Relaxed surfaces of Pb2MoO5 (C2/m)

Miller indices refer to the conventional cell with roughly a = 14.2 Å, b = 5.8 Å, c = 7.3 Å, beta = 114.2°. A slab's termination, or an adsorbate's site, needn't be the most stable one. Unless it was free, the lattice is the bulk crystal's, which may come from another functional.

A (11-1) slab (6 Mo, 30 O and 12 Pb atoms), relaxed in r2SCAN:
48
Lattice="7.7002 0 0 -2.7833 7.9878 0 0 0 28.0214" pbc="T T F"
Pb 5.948 1.038 7.502
O 1.225 6.305 7.867
O 4.965 2.987 8.312
O 0.147 1.42 8.406
Pb 1.517 3.17 8.516
O 5.003 5.873 8.792
Mo 5.557 4.331 9.348
O -0.352 4.282 9.396
O 5.455 0.096 9.509
Mo 1.457 6.734 9.516
O -0.008 7.407 10.246
Pb 0.457 0.29 10.365
O 2.071 5.338 10.456
O 1.715 2.311 10.57
O 4.972 4.076 10.998
Pb 3.684 1.915 11.7
Pb 0.707 3.914 11.959
O 6.884 1.575 12.301
Pb 3.81 5.654 12.84
O 2.772 3.599 12.948
O 2.258 0.657 13.26
O -1.324 5.81 13.406
O 1.45 6.515 13.51
Mo -0.182 7.04 13.956
Mo 6.775 1.613 14.066
O 5.143 2.138 14.512
O 0.216 2.843 14.616
O 7.118 0.008 14.761
O 3.821 5.054 15.073
Pb 2.783 2.999 15.181
O -0.291 7.078 15.721
Pb 5.886 4.739 16.063
Pb 2.909 6.738 16.321
O 1.621 4.577 17.024
O 4.878 6.342 17.452
O 4.522 3.315 17.565
Pb 1.219 0.375 17.656
O 6.601 1.246 17.775
O 3.921 0.569 18.513
Mo 5.136 1.919 18.505
O -0.755 4.371 18.625
Mo 1.037 4.322 18.673
O 1.59 2.78 19.23
Pb 5.076 5.483 19.506
O -1.254 7.233 19.615
O 1.628 5.666 19.709
O 5.368 2.348 20.154
Pb 0.645 7.615 20.519
